ZrTa2Ga4 (I4/mmm)

ZrTa2Ga4 was modelled from ScTa2Ga4 (I4/mmm; itself a constructed crystal) by replacing Sc by Zr.

Our DFT code relaxed the cell in r2SCAN, with our DFT code's soft PAW datasets, plane waves to 500 eV, Gaussian smearing of 0.1 eV. A copy was also relaxed with PBEsol (our DFT code) and the machine-learned potential MACE-MPA-0.

Computing times, on virtual CPUs of a shared AMD EPYC server
Method | k-points | One run
r2SCAN (our DFT code) | 9×9×9 | 61 s on 1 CPU
PBEsol (our DFT code) | 9×9×9 | 40 s on 1 CPU
SCAN+rVV10 (VASP) | 9×9×9 | not given
MS2 (GPAW) | 9×9×9 | not given
HSE06 (our DFT code) | 7×7×7 | 44 s on 6 CPUs
MACE-MPA-0 | n/a | under 1 s on 1 CPU
One run is the wall time to compute the 7-atom cell from scratch, at fixed geometry with those k-points, plus any analysis of its bands, orbitals and charges, which differs between methods.

The resistivity is only the part that phonons cause in a perfect, ordered crystal, by the Boltzmann equation with harmonic phonons and no thermal expansion. In tests, half of 74 compounds measured 1.1 to 2 times r2SCAN's value, or 1.2 to 2.1 times PBEsol's, in part from their defects. A quarter measured more, carbides often several times as much, and a few about a third less than was computed. Spin-orbit coupling is left out, and can matter with Ta: in tests with Ta, W, Re, Ir and Pt, leaving it out put the resistivity 4 to 36% low. The mean over directions is the inverse of the mean conductivity, and is near a polycrystal's value.

{"space_group": "I4/mmm (No. 139)", "abc_angstrom": [6.571, 6.571, 5.488], "angles": [90, 90, 90], "sites": [["Zr", "2a", 0, 0, 0], ["Ga", "8h", 0.3041, 0.3041, 0], ["Ta", "4d", 0, 0.5, 0.25]]}

Property | Method and value
Formation energy (eV/atom) | r2SCAN gives −0.425, PBEsol gives −0.414, MACE-MPA-0 gives −0.328
Volume per atom (Å³) | r2SCAN gives 16.93, PBEsol gives 16.67, MACE-MPA-0 gives 17.09
Resistivity from phonons at 300 K (mean over directions), in μΩ cm | r2SCAN gives 39.3, PBEsol gives 36.2
Bulk modulus (GPa) | PBEsol gives 153, MACE-MPA-0 gives 143

It has no band gap in r2SCAN, and the states at the Fermi level are mainly Ta d and Zr d. It has none in HSE06 either.

At 0 K, r2SCAN finds no imaginary vibration in a supercell of 56 atoms.